Relaxed surfaces of Hf7TeO16 (C2)

Miller indices refer to the conventional cell with roughly a = 43.0 Å, b = 5.2 Å, c = 5.3 Å, beta = 92.1°. A slab's termination, or an adsorbate's site, needn't be the most stable one. Unless it was free, the lattice is the bulk crystal's, which may come from another functional.

A (100) slab (14 Hf, 32 O and 2 Te atoms), relaxed in r2SCAN:
48
Lattice="5.174 0 0 0 5.3867 0 0 0 34.5065" pbc="T T F"
Te 4.95 0.286 7.548
O 1.179 1.504 8.138
O 1.163 4.381 8.075
O 3.949 1.586 8.651
O 3.884 4.457 8.655
Hf 2.35 0.316 9.509
Hf 0.221 3.004 9.457
O 1.662 2.018 10.544
O 0.961 4.672 10.587
O 3.504 0.347 11.212
O 4.237 3.044 11.154
Hf 2.822 2.077 12.258
Hf 4.943 4.759 12.259
O 1.27 0.633 13.167
O 1.313 3.322 13.171
O 3.911 0.863 13.632
O 3.849 3.55 13.61
Hf 0.241 2.083 14.537
Hf 2.349 4.782 14.533
O 1.484 0.972 15.724
O 1.105 3.668 15.723
O 4.14 2.331 16.091
O 3.623 5.022 16.089
Hf 2.899 1.256 17.253
Hf 4.866 3.949 17.253
O 4.14 0.181 18.416
O 3.623 2.876 18.418
O 1.484 1.54 18.782
O 1.105 4.23 18.784
Hf 0.241 0.429 19.969
Hf 2.349 3.117 19.973
O 3.911 1.648 20.875
O 3.849 4.349 20.896
O 1.27 1.879 21.339
O 1.313 4.577 21.336
Hf 2.822 0.435 22.249
Hf 4.943 3.139 22.247
O 3.504 2.165 23.295
O 4.237 4.855 23.353
O 0.961 3.227 23.919
O 1.662 0.494 23.962
Hf 2.35 2.196 24.998
Hf 0.221 4.894 25.05
O 3.949 0.925 25.855
O 3.884 3.442 25.852
O 1.179 1.008 26.369
O 1.163 3.518 26.431
Te 4.95 2.226 26.958

A (51-1) slab (42 Hf, 96 O and 6 Te atoms), relaxed in r2SCAN with the first 54 atoms held:
144
Lattice="7.469 0 0 -2.0097 23.0101 0 0 0 26.6022" pbc="T T F"
O 4.79 1.67 11.228
O 1.209 2.141 11.21
Te 6.38 8.487 11.706
O 3.799 16.575 11.846
O 0.224 17.063 11.83
Hf 0.906 12.682 12.026
O 1.127 19.787 11.976
O -0.143 4.647 12.126
O 4.53 7.949 12.114
Hf 5.904 15.687 12.092
O -1.188 22.758 12.115
O 0.522 7.463 12.211
O 2.618 13.902 12.242
O 0.133 14.58 12.17
Hf 4.33 12.759 12.335
Hf 1.857 15.818 12.406
O 2.575 11.419 12.523
O 6.418 11.971 12.585
Hf 4.132 18.507 12.947
O -1.6 19.786 12.921
O 6.684 2.384 12.997
O 3.128 2.865 12.962
O 3.835 5.727 13.022
Hf 1.788 21.493 13.048
Hf 1.358 1.506 13.243
O 3.459 22.795 13.151
Hf 0.062 18.642 13.262
O 3.423 20.359 13.356
O 5.01 14.451 13.469
O 5.771 17.277 13.548
O 2.206 17.742 13.514
Hf 5.093 21.664 13.461
O 3.022 0.36 13.586
Hf 4.764 1.637 13.566
O 6.348 8.68 13.691
Hf 7.041 4.332 14.111
O 2.55 8.254 14.069
Hf 4.571 7.337 14.176
O 0.735 12.641 14.241
O 1.302 5.609 14.304
O 6.281 6.229 14.324
Hf 2.98 4.457 14.411
O 4.652 12.116 14.382
O 1.582 15.446 14.391
O 0.603 20.398 14.396
O 0.299 0.361 14.533
Hf 0.535 7.504 14.455
Te -0.914 11.536 14.506
O 1.205 3.102 14.674
O 5.094 3.573 14.655
Te 2.795 9.919 15.152
O 0.214 18.007 15.292
O 4.109 18.495 15.275
O 5.011 21.219 15.421
O 1.272 12.938 7.481
O 6.391 10.531 8.151
O 4.013 13.252 8.324
O 4.477 18.687 8.448
O 0.039 15.394 8.49
O 3.802 15.702 8.467
Hf 2.065 14.362 8.646
Hf 0.561 11.627 8.729
O 2.321 21.443 8.735
Hf 4.804 11.494 8.824
O 2.7 10.663 9.017
Hf 5.52 14.639 9.019
O -1.085 12.762 9.216
O 1.874 18.391 9.416
O -0.531 21.45 9.391
O 2.876 1.142 9.532
O 6.724 1.349 9.565
O 0.019 4.379 9.585
Hf 5.249 20.044 9.592
Hf 0.282 17.087 9.721
Hf 3.636 17.359 9.721
Hf 4.882 0.023 9.81
O -0.523 18.972 9.773
Hf 1.13 20.36 9.918
O 1.461 13.107 10.035
O 5.766 16.45 10.102
Hf 0.88 0.26 10.157
O 2.485 6.959 10.18
O 1.925 15.916 10.184
O 4.564 21.905 10.213
O 4.808 4.149 10.488
O 6.145 6.861 10.558
Hf 0.756 5.827 10.692
Hf 3.169 2.798 10.764
Hf 6.606 3.1 10.818
O 0.793 10.784 10.779
O 4.428 11.198 10.803
Te 2.635 10.138 10.929
O 5.071 14.13 10.92
O 2.401 4.656 11.03
Hf 4.014 6.052 11.013
O 4.231 18.996 10.973
O 1.731 22.015 11.113
O 4.663 1.168 15.552
O 3.671 6.074 15.601
O 4.415 8.849 15.64
Hf 4.777 14.125 15.572
Hf 2.294 17.104 15.626
O 1.028 9.277 15.675
O 4.061 16.047 15.744
Hf 5.739 17.339 15.746
O 2.812 13.171 15.95
Hf 0.752 14.308 15.925
O -1.017 15.384 15.872
O -1.036 12.854 15.998
O 6.983 4.246 16.318
O 2.286 21.277 16.34
O 3.15 3.725 16.405
Hf 0.531 19.907 16.358
O 0.202 7.098 16.452
Hf -1.763 22.822 16.611
O 1.928 1.198 16.744
Hf 3.98 20.13 16.727
Hf 5.238 2.811 16.81
Hf 1.166 3.089 16.797
Hf 3.619 0.127 16.921
O 1.499 15.861 16.893
O 2.164 18.833 16.935
O -1.461 19.014 16.954
O 7.012 1.796 17.113
O -0.095 21.728 17.094
O 6.332 9.857 17.219
O 2.879 10.092 17.167
Hf 3.443 5.598 17.512
O 5.146 6.955 17.722
Hf 4.453 8.816 17.744
O 4.384 13.997 17.737
Hf 6.898 5.822 17.798
Hf 0.975 8.544 17.78
Te 2.906 12.826 17.838
O 1.096 13.355 17.844
O 4.557 21.712 17.817
O 1.444 4.798 17.991
O 2.746 7.58 18.007
O 4.395 1.488 18.069
O 5.086 4.499 18.074
Te 6.485 10.979 18.745
O 0.128 7.238 18.97
O 0.601 10.099 19.161
O 5.049 9.903 19.404

A (51-1) slab (42 Hf, 96 O and 6 Te atoms), relaxed in r2SCAN with the first 55 atoms held:
144
Lattice="7.469 0 0 -2.0097 23.0101 0 0 0 26.7523" pbc="T T F"
Te 2.671 10.104 11.211
O 1.873 21.939 11.238
O 4.79 1.67 11.378
O 1.209 2.141 11.36
Te 6.38 8.487 11.856
O 3.799 16.575 11.996
O 0.224 17.063 11.98
O 1.127 19.787 12.126
Hf 0.906 12.682 12.176
Hf 5.904 15.687 12.243
O -0.143 4.647 12.276
O 4.53 7.949 12.264
O 0.133 14.58 12.321
O -1.188 22.758 12.265
O 0.522 7.463 12.361
O 2.618 13.902 12.392
Hf 4.33 12.759 12.485
Hf 1.857 15.818 12.556
O 2.575 11.419 12.673
O 6.418 11.971 12.735
O 6.684 2.384 13.147
O 3.128 2.865 13.112
Hf 4.132 18.507 13.097
O -1.6 19.786 13.071
O 3.835 5.727 13.172
Hf 1.788 21.493 13.199
O 3.459 22.795 13.302
Hf 1.358 1.506 13.393
Hf 0.062 18.642 13.412
O 3.423 20.359 13.506
O 5.01 14.451 13.619
Hf 5.093 21.664 13.612
O 3.022 0.36 13.737
Hf 4.764 1.637 13.717
O 5.771 17.277 13.698
O 2.206 17.742 13.664
O 6.348 8.68 13.841
O 2.55 8.254 14.219
Hf 7.041 4.332 14.261
Hf 4.571 7.337 14.326
O 0.735 12.641 14.391
O 1.302 5.609 14.454
O 6.281 6.229 14.474
O 4.652 12.116 14.532
O 1.582 15.446 14.542
O 0.603 20.398 14.546
Hf 2.98 4.457 14.562
Hf 0.535 7.504 14.606
O 0.299 0.361 14.684
Te -0.914 11.536 14.657
O 1.205 3.102 14.824
O 5.094 3.573 14.806
Te 2.795 9.919 15.302
O 0.214 18.007 15.442
O 4.109 18.495 15.426
O 1.32 12.73 7.697
O 6.286 10.544 8.24
Te 2.104 7.807 8.354
O 4.083 13.209 8.48
O 0.072 15.312 8.638
O 3.838 15.633 8.643
O 4.515 18.632 8.595
O 0.93 6.448 8.735
Hf 2.087 14.207 8.795
O 2.321 21.44 8.831
O 0.958 9.143 8.894
Hf 0.588 11.372 8.938
Hf 4.854 11.486 9.113
Hf 5.576 14.558 9.182
O 2.86 10.718 9.345
O -0.999 12.688 9.518
O 1.915 18.341 9.554
O -0.468 21.419 9.575
O 2.893 1.172 9.714
O 6.728 1.283 9.743
O -0.165 4.138 9.703
Hf 5.295 19.972 9.737
O 3.197 7.437 9.886
Hf 0.32 17.02 9.852
Hf 3.666 17.28 9.863
O -0.466 18.93 9.891
Hf 2.909 22.985 9.919
Hf 1.189 20.301 10.052
O 1.537 13.025 10.22
O 5.802 16.407 10.248
Hf 0.904 0.207 10.303
O 1.941 15.871 10.343
O 4.609 21.858 10.295
Hf 0.486 5.671 10.616
O 6.092 6.783 10.742
O 4.812 4.154 10.816
O 2.407 4.877 10.845
Hf 3.142 2.838 10.915
O 0.804 10.768 11.048
Hf 6.549 2.939 11.07
O 4.52 11.091 11.133
O 5.064 14.12 11.09
O 4.256 18.968 11.118
Hf 4.107 6.059 11.173
O 5.161 21.153 15.544
Hf 4.76 14.116 15.632
O 4.664 1.177 15.691
O 3.658 6.085 15.722
O 4.406 8.834 15.8
Hf 2.28 17.068 15.808
Hf 5.745 17.334 15.913
O 1.152 9.33 16.039
O -1.088 12.927 16.047
O 4.064 16.049 15.992
Hf 0.754 14.251 16.084
O -1.018 15.372 16.102
O 2.317 21.276 16.424
O 3.149 3.732 16.531
O 6.989 4.232 16.458
Hf 0.538 19.906 16.503
O 0.183 7.148 16.614
O 3.219 13.32 16.658
Hf -1.721 22.822 16.749
Hf 3.998 20.132 16.831
O 1.956 1.19 16.883
Hf 5.239 2.839 16.972
Hf 1.176 3.089 16.952
Hf 3.651 0.124 17.072
O 3.474 10.619 17.126
O 1.484 15.79 17.074
O 2.163 18.828 17.084
O -1.457 18.989 17.124
O 7.024 1.787 17.248
O -0.054 21.723 17.273
O 0.917 12.68 17.514
Hf 3.418 5.673 17.656
O 5.148 6.928 17.798
Hf 4.528 8.797 17.833
Hf 6.927 5.83 17.946
O 4.554 21.727 17.915
O 1.45 4.789 18.126
O 2.753 7.664 18.122
Hf 0.741 8.675 18.135
O 4.415 1.486 18.218
O 5.062 4.512 18.211
O 6.309 9.414 18.208
Te 2.515 12.05 18.194
O 1.634 10.374 18.82
O 0.144 7.123 19.23

A (31-1) slab (42 Hf, 96 O and 6 Te atoms), relaxed in r2SCAN with the first 53 atoms held:
144
Lattice="7.469 0 0 1.5745 21.8514 0 0 0 27.2753" pbc="T T F"
O 6.907 1.717 11.583
Hf 1.179 2.982 11.765
O 7.72 7.106 11.872
O 8.072 20.507 11.914
Hf 4.791 14.131 11.985
O 6.46 12.806 12.277
Hf 8.215 14.159 12.302
O 2.834 13.341 12.425
O 6.503 15.302 12.391
O 4.018 15.982 12.427
O 7.684 18.004 12.422
O 4.184 1.569 12.518
Hf 2.319 17.088 12.525
O 4.109 18.488 12.482
Hf 3.457 5.557 12.727
Hf 5.742 17.168 12.854
Hf 6.865 5.632 13.044
O 2.764 9.917 12.998
O 5.09 4.254 13.089
O 1.51 4.721 13.145
O 5.187 6.788 13.119
O 5.011 21.155 13.056
O 2.697 7.397 13.237
Hf 0.987 8.514 13.265
O 6.435 9.436 13.304
Hf 4.42 8.635 13.568
O 1.122 2.216 13.662
O 1.425 15.65 13.689
Hf 8.017 19.738 13.814
O 2.284 21.005 13.989
Hf 3.947 19.822 14.146
O 1.067 13.201 14.223
O 4.619 13.741 14.166
O 2.186 18.429 14.212
Te 2.971 12.609 14.254
O 6.091 18.893 14.253
Hf 4.099 0.819 14.384
O 7.626 7.052 14.445
O 7.308 21.502 14.509
Te 6.68 10.91 14.636
O 5.769 2.089 14.691
Hf 7.404 0.923 14.819
O 5.467 16.487 14.757
O 6.985 4.68 14.948
O 3.429 5.16 14.99
O 0.823 9.819 14.973
O 4.83 10.315 14.955
Hf 1.658 3.774 15.053
O 3.323 2.588 15.212
Hf 5.064 3.852 15.393
O 4.136 7.977 15.5
O 4.488 21.377 15.542
Hf 1.207 15.002 15.614
O 5.155 15.055 7.534
O 2.807 12.577 7.823
O 3.894 6.301 8.293
O 7.901 15.234 8.412
Hf 1.22 13.423 8.639
Hf 4.445 13.571 8.567
O 6.582 12.579 8.703
Hf 5.953 16.285 8.905
O 3.919 17.314 8.903
O 7.688 17.628 8.931
O 1.115 6.156 9.118
O 6.281 8.781 9.132
O 2.799 14.611 9.233
Hf 1.937 16.496 9.318
O 8.388 20.574 9.387
O 1.242 3.667 9.533
O 5.093 3.986 9.469
Hf 7.008 4.777 9.464
Hf 3.001 4.944 9.464
Hf 4.568 7.66 9.548
O 2.552 8.673 9.563
O 6.176 6.486 10.022
Hf 7.826 7.852 9.967
O 4.684 1.226 10.084
O 5.351 14.83 10.084
O 5.757 20.095 10.277
Hf 4.165 18.79 10.384
Hf 7.526 19.077 10.425
Te 6.515 11.782 10.518
O 4.672 12.431 10.466
O 8.308 12.844 10.553
O 5.809 17.553 10.673
O 2.182 18.108 10.672
O 3.35 20.622 10.715
Hf 1.663 21.745 10.744
O 3.518 6.308 10.829
O 1.812 1.228 10.923
Te 2.796 10.036 10.974
Hf 3.466 0.091 11.138
O 1.488 15.714 11.128
Hf 5.142 2.782 11.253
O 3.132 3.844 11.334
O 4.398 8.981 11.327
O 0.933 9.468 11.319
O 7.015 4.278 11.401
O 2.844 13.676 15.934
O 6.702 14.038 15.914
O 4.095 18.883 16.005
O 8.006 19.377 15.987
Hf 4.638 15.112 16.085
O 2.872 16.191 16.132
O 0.657 2.381 16.207
O 7.942 16.864 16.165
Hf 6.182 17.904 16.203
Hf 7.279 6.409 16.408
Hf 2.149 18.117 16.352
O 0.034 0.046 16.636
O 2.739 10.616 16.633
O 6.71 10.807 16.646
O 1.496 5.083 16.707
O 5.369 5.534 16.784
Hf 3.399 6.551 16.825
O 1.568 7.594 16.86
Hf 4.856 9.356 16.937
O 6.618 8.29 16.976
Hf 0.891 9.471 17.031
O 5.031 3.007 17.286
O 5.348 16.521 17.282
Hf 4.463 20.553 17.37
O 4.641 0.06 17.483
Te 6.815 13.389 17.724
Hf 7.918 20.661 17.726
O 4.992 13.899 17.82
O 8.289 14.551 17.808
O 6.09 19.406 17.765
O 2.363 19.515 17.847
O 4.048 7.966 18.021
Hf 0.614 1.43 18.098
Te 2.874 11.567 18.284
O 2.296 2.766 18.355
O 2.305 0.285 18.535
Hf 3.989 1.709 18.495
Hf 1.473 4.579 18.62
O 3.409 5.295 18.603
O 7.244 5.741 18.57
O 4.492 10.707 18.56
Hf 5.542 4.383 18.673
O 1.455 10.372 18.798
O 7.336 3.242 18.876
O 6.84 0.199 19.074
O 4.736 2.951 19.817

A (11-1) slab (42 Hf, 96 O and 6 Te atoms), relaxed in r2SCAN with the first 56 atoms held:
144
Lattice="7.469 0 0 -2.3104 21.292 0 0 0 26.1949" pbc="T T F"
Te -0.789 10.126 11.035
O 1.067 12.454 11.018
O 0.6 1.522 11.08
O 4.619 12.996 11.055
O 0.823 8.994 11.181
O 4.83 9.485 11.247
O 5.011 20.491 11.224
O 4.136 7.088 11.387
Hf 0.548 18.965 11.729
O 2.186 17.607 11.899
Hf -0.127 5.416 11.965
O -1.378 18.058 12.018
O 1.506 4.07 12.1
O 5.467 15.601 12.104
Hf 3.947 18.991 12.07
O 2.284 20.184 12.118
O 5.395 4.522 12.235
O 5.007 1.965 12.317
Hf 3.281 5.437 12.29
O 1.603 6.562 12.562
Hf 1.207 13.991 12.695
O -0.161 20.585 12.715
Hf 0.515 0.465 12.791
O 6.582 7.142 12.782
O 2.875 12.636 12.757
Hf 4.872 8.238 12.999
O -0.82 9.666 12.975
O -0.751 13.138 12.994
Hf 4.631 13.965 13.013
Hf 3.82 0.494 13.237
O 2.851 9.14 13.195
O 2.185 1.664 13.31
Hf 0.836 8.306 13.318
O 2.918 15.076 13.295
O 0.434 15.74 13.446
Hf -1.265 16.813 13.731
O 4.488 20.286 13.712
O 4.099 17.733 13.785
O 7.207 2.068 13.908
O 4.042 6.597 13.913
O 0.524 18.2 13.928
Hf 5.543 3.263 13.953
O 3.401 4.173 14.005
O -0.155 4.639 14.128
Hf 2.158 16.836 14.07
Hf 1.48 3.282 14.302
O 5.31 15.198 14.634
Te -0.613 12.105 14.672
O 4.952 12.694 14.742
O 4.484 1.762 14.804
Te 3.096 10.365 14.759
O 1.035 13.236 14.778
O 4.708 9.234 14.905
O 1.427 20.73 14.948
O 1.246 9.725 14.971
O 0.552 7.328 15.11
O 0.943 20.511 7.485
O 0.318 6.931 7.718
O -1.568 17.52 8.263
O 2.211 17.973 8.254
O -1.685 19.998 8.347
O 1.463 15.287 8.378
Hf 4.168 18.651 8.365
Hf 0.109 18.914 8.38
O 5.152 4.106 8.487
O 1.523 4.444 8.481
O 5.017 6.626 8.507
O -0.952 12.846 8.451
O 1.092 1.648 8.612
Hf 3.438 5.211 8.622
Hf -0.567 5.397 8.631
O 3.362 20.384 8.917
Hf 3.994 0.216 8.996
O 2.708 9.222 8.997
Hf 0.993 8.049 9.201
O 2.889 12.842 9.215
Hf 4.927 13.736 9.22
Hf 0.704 13.773 9.286
O 5.717 1.476 9.363
O 2.605 6.802 9.442
O 6.45 9.024 9.398
O 4.11 15.593 9.418
Hf 7.384 0.329 9.477
Hf 4.256 8.15 9.637
Hf 2.229 16.487 9.802
O -0.949 14.832 9.879
O 3.351 1.892 10.029
Hf 1.562 2.965 10.033
O 0.591 20.103 9.983
O 0.27 17.545 10.072
O -0.051 6.479 10.219
O 4.111 17.968 10.215
O 7.037 3.97 10.283
Hf -1.642 16.658 10.335
O 3.453 4.385 10.436
Hf 5.123 3.035 10.504
Te 2.904 11.829 10.92
O 1.484 14.942 10.904
Hf 4.375 19.217 15.512
O -1.441 17.822 15.593
Hf 3.678 5.654 15.737
O 2.466 18.291 15.722
O 5.368 4.31 15.815
O 1.914 15.762 15.805
O 1.44 2.147 16.042
O 1.771 4.719 15.951
Hf 0.436 19.279 15.969
O -1.333 20.359 15.96
Hf -0.202 5.719 16.155
O 5.446 6.746 16.39
Hf 4.416 0.617 16.546
O -0.723 12.751 16.546
Hf 5.031 14.057 16.47
O 3.027 7.434 16.597
O 3.05 13.047 16.58
O -0.839 9.724 16.67
O 3.142 9.975 16.738
O 3.777 20.771 16.655
Hf 1.253 8.457 16.768
Hf 4.78 8.559 16.881
Hf 1.05 14.174 16.906
Hf 0.346 0.734 17.026
O 6.138 1.857 17.086
O -0.751 15.17 17.116
O 4.287 15.791 17.182
Hf 2.548 16.915 17.375
Hf -1.488 17.038 17.413
O 0.911 20.6 17.402
O 0.431 17.81 17.486
Hf 1.924 3.335 17.642
O 0.447 6.915 17.592
O 4.358 18.218 17.631
O 3.713 2.246 17.68
Hf 5.336 3.581 17.658
O -0.183 4.252 17.735
O 3.627 4.735 17.761
Te 3.144 12.131 18.274
O 1.757 15.412 18.313
Te -0.712 10.441 18.44
O 1.082 1.745 18.533
O 1.36 12.744 18.461
O 4.686 13.218 18.475
O 0.912 9.548 18.582
O 5.329 9.185 18.767
